Relaxed structures: Pnma Ru4Si3(001) on Cc Cu2SnS3(010)

2 cells of Ru4Si3(001) on 1 of Cu2SnS3(010), with [110] along [100]; the film is strained by +4.6% and −4.7% in the plane and +0.6% along its normal. The learned potential PET-MAD placed the film on the substrate, for up to three pairs of terminations. DFT then relaxed up to 6 Å on each side of the interface, with the rest of the substrate held and the rest of the film rigid, and the same atoms of each slab alone.

The interface (16 Cu, 32 Ru, 24 S, 24 Si and 8 Sn atoms), relaxed in r2SCAN+rVV10:
104
Lattice="6.6126 0 0 2.2248 6.2501 0 0 0 51.84" pbc="T T F"
S 6.773 2.388 6.608
S 4.476 5.657 6.551
Sn 4.722 3.402 7.228
Cu 0.351 0.284 7.283
S 7.672 5.451 8.522
Cu 5.477 6.211 8.547
Cu 7.722 3.141 8.553
S 3.245 2.287 8.752
Sn 2.301 6.194 10.432
S 6.593 2.453 10.475
Cu 4.387 3.19 10.53
S 4.591 5.476 10.539
Cu 3.283 0.071 12.436
S 3.483 2.352 12.474
S 7.705 5.59 12.535
Sn 1.195 3.088 12.57
S 4.395 5.463 14.238
Cu 0.053 0.058 14.382
Cu 4.472 3.183 14.352
S 6.589 2.338 14.496
S 3.286 2.465 16.199
Sn 5.614 6.213 16.164
Cu 7.702 3.196 16.298
S 7.902 5.477 16.26
Cu 6.589 0.071 18.169
S 6.789 2.352 18.206
Sn 4.502 3.088 18.303
S 4.399 5.59 18.268
S 7.702 5.463 19.971
Cu 3.36 0.058 20.114
Cu 1.166 3.183 20.085
S 3.283 2.338 20.229
S 6.592 2.465 21.932
Sn 2.308 6.213 21.897
Cu 4.396 3.196 22.031
S 4.595 5.477 21.993
Cu 3.284 0.063 23.895
S 3.495 2.311 23.905
Sn 1.219 3.089 24.048
S 7.671 5.6 23.98
S 4.309 5.413 25.592
Cu 6.654 0.206 25.717
Cu 4.565 3.134 25.706
S 6.701 2.451 26.075
S 3.51 2.509 27.697
S 7.922 5.643 27.691
Cu 1.381 3.35 27.871
Sn 4.822 5.79 27.895
Si 0.114 0.258 29.405
Si 4.663 3.202 29.405
Ru 2.316 1.512 29.54
Ru 6.584 4.856 29.539
Ru 3.983 5.194 30.437
Ru 6.506 2.3 30.476
Si 1.844 3.682 30.769
Si 3.72 0.33 31.075
Ru 3.854 2.686 31.626
Ru 8.2 5.916 31.627
Ru 1.648 1.149 32.181
Ru 6.017 4.346 32.177
Si 6.036 1.969 32.797
Si 3.801 5.064 32.819
Ru 1.893 3.713 33.384
Ru 4.119 0.61 33.482
Ru 0.158 0.147 34.348
Ru 4.576 3.274 34.347
Si 2.246 1.635 34.464
Si 6.673 4.745 34.464
Si 5.024 1.256 35.63
Si 2.83 4.381 35.63
Ru 7.057 2.686 35.765
Ru 4.863 5.811 35.765
Ru 3.106 2.236 36.679
Ru 7.525 5.361 36.679
Si 0.717 0.536 36.81
Si 5.135 3.661 36.81
Si 3.487 0.165 37.99
Si 1.293 3.29 37.99
Ru 5.558 1.628 38.097
Ru 3.364 4.753 38.097
Ru 1.618 1.183 38.991
Ru 6.037 4.308 38.991
Si 4.076 2.92 39.592
Si 8.494 6.045 39.592
Ru 4.089 0.595 40.299
Ru 1.896 3.72 40.299
Ru 6.301 2.156 40.752
Ru 4.107 5.281 40.752
Si 1.866 1.358 41.477
Si 6.284 4.483 41.477
Ru 3.826 2.747 42.026
Ru 8.245 5.872 42.026
Ru 3.361 0.081 42.913
Ru 1.167 3.206 42.913
Si 5.662 1.706 43.062
Si 3.468 4.831 43.062
Ru 0.876 0.66 44.297
Si 2.914 2.102 44.292
Ru 5.295 3.785 44.297
Si 7.333 5.227 44.292
Ru 4.809 1.102 45.252
Si 7.225 2.812 45.332
Ru 2.616 4.227 45.252
Si 5.031 5.937 45.332

The strained slab of Pnma Ru4Si3(001) alone (32 Ru and 24 Si atoms), relaxed in r2SCAN+rVV10:
56
Lattice="6.6126 0 0 2.2248 6.2501 0 0 0 30.24" pbc="T T F"
Si 6.517 0.153 7.154
Si 4.489 3.033 7.153
Ru 2.413 1.645 7.304
Ru 6.745 4.903 7.303
Ru 3.927 5.15 8.015
Ru 6.48 2.282 8.147
Si 1.808 3.655 8.573
Si 3.67 0.293 8.727
Ru 3.862 2.661 9.418
Ru 8.181 5.93 9.419
Ru 1.64 1.123 9.877
Ru 5.99 4.348 9.875
Si 3.744 5.024 10.444
Si 6.058 1.985 10.524
Ru 1.85 3.683 11.103
Ru 4.116 0.609 11.189
Ru 0.156 0.13 12.067
Ru 4.558 3.279 12.067
Si 2.217 1.603 12.176
Si 6.634 4.73 12.176
Si 5.011 1.248 13.347
Si 2.817 4.373 13.347
Ru 7.044 2.678 13.482
Ru 4.85 5.803 13.482
Ru 3.093 2.227 14.395
Ru 7.512 5.352 14.395
Si 0.704 0.528 14.527
Si 5.123 3.653 14.527
Si 3.474 0.156 15.706
Si 1.28 3.281 15.706
Ru 5.545 1.62 15.814
Ru 3.352 4.745 15.814
Ru 1.605 1.175 16.707
Ru 6.024 4.3 16.707
Si 4.063 2.912 17.309
Si 8.482 6.037 17.309
Ru 4.077 0.586 18.015
Ru 1.883 3.711 18.015
Ru 6.289 2.148 18.468
Ru 4.095 5.273 18.468
Si 1.853 1.35 19.193
Si 6.272 4.475 19.193
Ru 3.813 2.738 19.743
Ru 8.232 5.863 19.743
Ru 3.348 0.072 20.629
Ru 1.155 3.197 20.629
Si 5.649 1.698 20.778
Si 3.455 4.823 20.778
Ru 0.864 0.652 22.014
Si 2.902 2.093 22.009
Ru 5.282 3.777 22.014
Si 7.32 5.218 22.009
Ru 4.797 1.093 22.969
Si 7.212 2.803 23.048
Ru 2.603 4.218 22.969
Si 5.018 5.928 23.048

The interface (16 Cu, 32 Ru, 24 S, 24 Si and 8 Sn atoms), relaxed in r2SCAN+rVV10:
104
Lattice="6.6126 0 0 2.2248 6.2501 0 0 0 51.84" pbc="T T F"
S 4.476 5.657 6.541
S 6.773 2.388 6.598
Sn 4.722 3.402 7.218
Cu 0.351 0.284 7.273
Cu 7.722 3.141 8.543
S 7.672 5.451 8.512
Cu 5.477 6.211 8.537
S 3.245 2.287 8.741
Sn 2.301 6.194 10.422
S 6.593 2.453 10.465
Cu 4.387 3.19 10.52
S 4.591 5.476 10.529
Cu 3.283 0.071 12.426
S 3.483 2.352 12.464
S 7.705 5.59 12.525
Sn 1.195 3.088 12.56
S 4.395 5.463 14.228
Cu 4.472 3.183 14.342
Cu 0.053 0.058 14.372
S 6.589 2.338 14.486
S 3.286 2.465 16.189
Sn 5.614 6.213 16.154
Cu 7.702 3.196 16.288
S 7.902 5.477 16.25
Cu 6.589 0.071 18.159
S 6.789 2.352 18.197
Sn 4.502 3.088 18.293
S 4.399 5.59 18.258
S 7.702 5.463 19.961
Cu 3.36 0.058 20.104
Cu 1.166 3.183 20.075
S 3.283 2.338 20.219
S 6.592 2.465 21.922
Sn 2.308 6.213 21.887
Cu 4.396 3.196 22.021
S 4.595 5.477 21.983
Cu 3.287 0.066 23.88
S 3.5 2.313 23.902
Sn 1.22 3.09 24.032
S 7.671 5.604 23.974
S 4.295 5.409 25.555
Cu 6.651 0.208 25.712
Cu 4.56 3.136 25.705
S 6.705 2.46 26.064
S 3.55 2.519 27.738
Cu 1.463 3.414 27.72
S 7.938 5.684 27.731
Sn 4.831 5.802 27.861
Si 0.141 0.216 29.493
Ru 2.128 1.52 29.454
Si 4.626 3.251 29.495
Ru 6.521 4.683 29.452
Si 1.755 3.624 30.592
Si 3.909 0.471 30.671
Ru 6.299 2.159 30.826
Ru 4.067 5.259 30.814
Ru 8.087 5.763 31.65
Ru 3.668 2.639 31.651
Si 1.67 1.216 31.845
Si 6.079 4.352 31.842
Si 5.429 1.546 33.017
Si 3.22 4.661 33.022
Ru 3.418 0.122 33.128
Ru 1.22 3.245 33.13
Ru 0.718 0.548 33.987
Ru 5.135 3.677 33.987
Si 2.632 1.907 34.657
Si 7.053 5.029 34.658
Ru 4.85 1.133 35.332
Ru 2.656 4.258 35.332
Ru 7.058 2.697 35.78
Ru 4.864 5.822 35.78
Si 0.454 0.365 36.483
Si 4.873 3.49 36.483
Ru 2.916 2.107 37.089
Ru 7.334 5.232 37.089
Ru 5.592 1.661 37.98
Ru 3.398 4.786 37.98
Si 7.656 3.121 38.09
Si 5.462 6.246 38.09
Si 3.816 2.748 39.269
Si 8.235 5.874 39.269
Ru 1.431 1.054 39.404
Ru 5.849 4.179 39.404
Ru 4.093 0.603 40.317
Ru 1.899 3.728 40.317
Si 6.122 2.028 40.448
Si 3.928 5.153 40.448
Si 2.261 1.644 41.611
Si 6.679 4.769 41.611
Ru 4.348 3.119 41.731
Ru 8.767 6.244 41.731
Ru 7.004 2.661 42.63
Ru 4.81 5.786 42.63
Si 4.958 1.211 43.053
Si 2.764 4.336 43.053
Ru 2.829 2.047 43.914
Ru 7.248 5.172 43.914
Ru 0.626 0.486 44.397
Ru 5.045 3.611 44.397
Si 7.422 2.959 45.042
Si 5.228 6.084 45.042
Ru 5.035 1.261 45.363
Ru 2.841 4.386 45.363

The strained slab of Pnma Ru4Si3(001) alone (32 Ru and 24 Si atoms), relaxed in r2SCAN+rVV10:
56
Lattice="6.6126 0 0 2.2248 6.2501 0 0 0 28.8" pbc="T T F"
Ru 2.241 1.628 6.455
Si 4.353 3.124 6.471
Ru 6.66 4.753 6.455
Si 8.772 6.249 6.471
Si 3.981 0.52 7.544
Si 1.788 3.646 7.544
Ru 6.292 2.154 7.64
Ru 4.097 5.278 7.64
Si 1.64 1.202 8.742
Ru 3.685 2.649 8.699
Si 6.059 4.328 8.742
Ru 8.104 5.775 8.699
Si 5.498 1.593 9.911
Si 3.304 4.718 9.912
Ru 3.388 0.1 10.033
Ru 1.194 3.225 10.033
Ru 0.725 0.555 10.944
Ru 5.143 3.68 10.944
Si 2.652 1.918 11.547
Si 7.071 5.043 11.547
Ru 4.855 1.136 12.24
Ru 2.661 4.261 12.24
Ru 7.063 2.7 12.689
Ru 4.869 5.825 12.689
Si 0.459 0.368 13.391
Si 4.878 3.493 13.391
Ru 2.921 2.109 13.998
Ru 7.339 5.234 13.998
Ru 5.597 1.664 14.889
Ru 3.403 4.789 14.889
Si 7.661 3.123 14.999
Si 5.467 6.248 14.999
Si 3.821 2.751 16.177
Si 8.24 5.876 16.177
Ru 1.436 1.056 16.312
Ru 5.855 4.181 16.312
Ru 4.098 0.605 17.226
Ru 1.904 3.731 17.226
Si 6.127 2.031 17.357
Si 3.933 5.156 17.357
Si 2.266 1.647 18.52
Si 6.685 4.772 18.52
Ru 4.354 3.122 18.639
Ru 8.772 6.247 18.639
Ru 7.009 2.664 19.538
Ru 4.815 5.788 19.538
Si 4.963 1.214 19.962
Si 2.769 4.339 19.962
Ru 2.834 2.05 20.822
Ru 7.253 5.175 20.822
Ru 0.631 0.489 21.306
Ru 5.05 3.614 21.306
Si 7.427 2.961 21.95
Si 5.233 6.086 21.95
Ru 5.04 1.264 22.272
Ru 2.847 4.389 22.272

The interface (16 Cu, 32 Ru, 24 S, 24 Si and 8 Sn atoms), relaxed in r2SCAN+rVV10:
104
Lattice="6.6126 0 0 2.2248 6.2501 0 0 0 51.84" pbc="T T F"
S 4.476 5.657 6.54
S 6.773 2.388 6.596
Sn 4.722 3.402 7.217
Cu 0.351 0.284 7.272
Cu 7.722 3.141 8.542
S 7.672 5.451 8.511
Cu 5.477 6.211 8.535
S 3.245 2.287 8.74
Sn 2.301 6.194 10.421
S 6.593 2.453 10.464
Cu 4.387 3.19 10.518
S 4.591 5.476 10.528
Cu 3.283 0.071 12.424
S 3.483 2.352 12.462
S 7.705 5.59 12.523
Sn 1.195 3.088 12.559
S 4.395 5.463 14.226
Cu 4.472 3.183 14.341
Cu 0.053 0.058 14.37
S 6.589 2.338 14.485
S 3.286 2.465 16.188
S 7.902 5.477 16.249
Sn 5.614 6.213 16.152
Cu 7.702 3.196 16.287
Cu 6.589 0.071 18.157
S 6.789 2.352 18.195
Sn 4.502 3.088 18.291
S 4.399 5.59 18.256
S 7.702 5.463 19.959
Cu 3.36 0.058 20.103
Cu 1.166 3.183 20.074
S 3.283 2.338 20.218
S 6.592 2.465 21.921
Sn 2.308 6.213 21.885
Cu 4.396 3.196 22.02
S 4.595 5.477 21.982
Cu 3.279 0.055 23.901
S 3.495 2.309 23.89
Sn 1.218 3.083 24.029
S 7.675 5.593 23.965
S 4.333 5.426 25.631
Cu 0.07 0.189 25.685
Cu 4.565 3.163 25.669
S 6.682 2.432 26.04
S 3.478 2.435 27.63
S 7.848 5.628 27.625
Cu 1.406 3.361 27.744
Sn 4.848 5.801 27.954
Si 6.664 0.179 29.35
Si 4.574 3.16 29.35
Ru 2.075 1.536 29.526
Ru 6.53 4.61 29.526
Si 1.954 3.75 30.444
Si 4.075 0.574 30.544
Ru 3.911 5.136 30.455
Ru 6.061 1.978 30.672
Si 1.39 0.963 31.789
Ru 3.615 2.656 31.848
Si 5.763 4.157 31.788
Ru 8.098 5.688 31.847
Ru 3.266 0.001 32.772
Ru 7.605 3.069 32.769
Si 5.233 1.393 33.2
Si 2.919 4.433 33.353
Ru 0.732 0.527 34.039
Ru 5.132 3.679 34.038
Ru 2.95 2.115 34.5
Ru 7.369 5.24 34.5
Si 7.377 2.908 35.203
Si 5.184 6.033 35.203
Ru 5.42 1.524 35.809
Ru 3.226 4.649 35.809
Ru 1.484 1.079 36.7
Ru 5.902 4.204 36.7
Si 3.548 2.538 36.81
Si 7.966 5.664 36.81
Si 6.321 2.166 37.988
Si 4.127 5.291 37.988
Ru 3.935 0.471 38.123
Ru 1.741 3.596 38.123
Ru 6.597 0.02 39.037
Ru 4.403 3.146 39.037
Si 2.014 1.446 39.168
Si 6.433 4.571 39.168
Si 4.784 1.075 40.348
Si 2.591 4.2 40.348
Ru 6.856 2.538 40.455
Ru 4.662 5.663 40.455
Ru 2.917 2.093 41.356
Ru 7.336 5.218 41.356
Si 0.981 0.72 42.002
Si 5.4 3.845 42.002
Ru 5.387 1.501 42.639
Ru 3.193 4.625 42.639
Ru 7.603 3.066 43.062
Ru 5.41 6.191 43.062
Si 3.19 2.285 43.856
Si 7.608 5.41 43.856
Ru 0.715 0.536 44.43
Ru 5.134 3.661 44.43
Ru 4.619 0.959 45.201
Ru 2.425 4.084 45.201
Si 7.026 2.659 45.347
Si 4.832 5.785 45.347

The strained slab of Pnma Ru4Si3(001) alone (32 Ru and 24 Si atoms), relaxed in r2SCAN+rVV10:
56
Lattice="6.6126 0 0 2.2248 6.2501 0 0 0 30.24" pbc="T T F"
Si 4.28 3.054 7.121
Si 8.699 6.181 7.121
Ru 2.251 1.617 7.214
Ru 6.668 4.745 7.214
Ru 6.224 2.089 8.097
Ru 4.026 5.21 8.098
Si 4.152 0.624 8.194
Si 1.956 3.747 8.193
Si 1.392 1.011 9.428
Si 5.812 4.136 9.427
Ru 3.713 2.648 9.531
Ru 8.13 5.774 9.531
Ru 7.651 3.097 10.443
Ru 5.454 6.22 10.443
Si 5.152 1.33 11.052
Si 2.961 4.457 11.05
Ru 0.75 0.557 11.732
Ru 5.17 3.681 11.732
Ru 2.961 2.119 12.212
Ru 7.38 5.244 12.212
Si 7.389 2.912 12.915
Si 5.195 6.037 12.915
Ru 5.431 1.528 13.521
Ru 3.238 4.653 13.521
Ru 1.495 1.083 14.412
Ru 5.914 4.208 14.412
Si 3.559 2.542 14.523
Si 7.978 5.668 14.523
Si 6.332 2.17 15.701
Si 4.138 5.295 15.701
Ru 3.947 0.475 15.836
Ru 1.753 3.6 15.836
Ru 6.609 0.024 16.749
Ru 4.415 3.15 16.749
Si 2.025 1.45 16.881
Si 6.444 4.575 16.881
Si 4.796 1.079 18.06
Si 2.602 4.204 18.06
Ru 6.867 2.542 18.168
Ru 4.673 5.667 18.168
Ru 2.928 2.097 19.069
Ru 7.347 5.222 19.069
Si 0.992 0.724 19.715
Si 5.411 3.849 19.715
Ru 5.398 1.505 20.351
Ru 3.204 4.63 20.351
Ru 7.615 3.07 20.775
Ru 5.421 6.195 20.775
Si 3.201 2.289 21.569
Si 7.62 5.414 21.569
Ru 0.727 0.54 22.142
Ru 5.145 3.665 22.142
Ru 4.63 0.963 22.913
Ru 2.436 4.088 22.913
Si 7.037 2.664 23.059
Si 4.843 5.788 23.059
